Relaxed structures: Ba3FeTa2O9

One point defect at a time was put into Ba3FeTa2O9: O vacancy (next to 2 Ta); Fe-on-Ta antisite. The perfect cell has 30 atoms. Its lattice was held, and the atoms relaxed.

A neutral O vacancy (next to 2 Ta) in Ba3FeTa2O9 (P-3m1), 30-atom cell, spin-polarized, relaxed in r2SCAN:
{"group": "C2/m", "cell": {"a": 10.002, "b": 5.775, "c": 14.235, "beta": 90.0}, "sites": [["Ba", "2a", 0, 0, 0], ["Ba", "2c", 0, 0, 0.5], ["Ba", "4i", 0.1646, 0.5, 0.8304], ["Ba", "4i", 0.1656, 0.5, 0.3318], ["Fe", "4i", 0.001, 0, 0.2507], ["O", "2d", 0, 0.5, 0.5], ["O", "4e", 0.25, 0.25, 0], ["O", "4f", 0.25, 0.25, 0.5], ["O", "4i", 0.1696, 0, 0.8382], ["O", "4i", 0.1731, 0, 0.338], ["O", "8j", 0.0834, 0.2602, 0.1592], ["O", "8j", 0.0852, 0.2572, 0.6617], ["Ta", "4i", 0.1667, 0.5, 0.5874], ["Ta", "4i", 0.1709, 0.5, 0.0888]]}

A neutral O vacancy (next to 2 Ta) in Ba3FeTa2O9 (P-3m1), 30-atom cell, spin-polarized, relaxed in PBEsol:
{"group": "C2/m", "cell": {"a": 9.94, "b": 5.739, "c": 14.114, "beta": 90.0}, "sites": [["Ba", "2a", 0, 0, 0], ["Ba", "2c", 0, 0, 0.5], ["Ba", "4i", 0.166, 0.5, 0.8284], ["Ba", "4i", 0.1663, 0.5, 0.3325], ["Fe", "4i", 0.0015, 0, 0.2514], ["O", "2d", 0, 0.5, 0.5], ["O", "4e", 0.25, 0.25, 0], ["O", "4f", 0.25, 0.25, 0.5], ["O", "4i", 0.1692, 0, 0.8354], ["O", "4i", 0.1714, 0, 0.3357], ["O", "8j", 0.0811, 0.2588, 0.1592], ["O", "8j", 0.0843, 0.2559, 0.6631], ["Ta", "4i", 0.1664, 0.5, 0.5877], ["Ta", "4i", 0.1722, 0.5, 0.0901]]}

A neutral Fe-on-Ta antisite in Ba3FeTa2O9 (P-3m1), 30-atom cell, spin-polarized, relaxed in r2SCAN:
30
Lattice="5.7747 0 0 -2.8874 5.0011 0 0 0 14.2346" pbc="T T T"
Ba 0 0 0.009
Ta 2.887 1.667 1.253
O 1.48 0.854 2.294
O 4.295 0.854 2.294
O 2.887 3.293 2.294
Ba 0 3.334 2.5
Fe 0 0 3.691
O 0 1.668 4.744
O -1.443 4.167 4.744
O 1.443 4.167 4.744
Ba 2.887 1.667 4.771
Fe 0 3.334 5.846
Ba 0 0 7.036
O 2.887 0.038 7.183
O 1.476 2.482 7.183
O 4.298 2.482 7.183
Ta 2.887 1.667 8.273
Ba 0 3.334 9.44
O 1.464 0.845 9.507
O 4.311 0.845 9.507
O 2.887 3.311 9.507
Fe 0 0 10.58
Ba 2.887 1.667 11.802
O 0 1.704 11.913
O -1.412 4.149 11.913
O 1.412 4.149 11.913
Ta 0 3.334 12.983
O -1.443 2.501 14.216
O 1.443 2.501 14.216
O 0 5 14.216

A neutral Fe-on-Ta antisite in Ba3FeTa2O9 (P-3m1), 30-atom cell, spin-polarized, relaxed in PBEsol:
30
Lattice="5.7386 0 0 -2.8693 4.9698 0 0 0 14.1138" pbc="T T T"
Ba 0 0 0.028
O 2.869 0.002 0.011
O 1.437 2.484 0.011
O 4.302 2.484 0.011
Ta 2.869 1.657 1.271
O 1.458 0.842 2.325
O 4.281 0.842 2.325
O 2.869 3.286 2.325
Ba 0 3.313 2.494
Fe 0 0 3.675
O 0 1.656 4.71
Ba 2.869 1.657 4.732
O -1.435 4.142 4.71
O 1.435 4.142 4.71
Fe 0 3.313 5.789
Ba 0 0 6.966
O 2.869 0.02 7.068
O 1.452 2.475 7.068
O 4.287 2.475 7.068
Ta 2.869 1.657 8.175
Ba 0 3.313 9.331
O 1.459 0.842 9.394
O 4.28 0.842 9.394
O 2.869 3.285 9.394
Fe 0 0 10.479
Ba 2.869 1.657 11.688
O 0 1.687 11.816
O -1.408 4.126 11.816
O 1.408 4.126 11.816
Ta 0 3.313 12.877
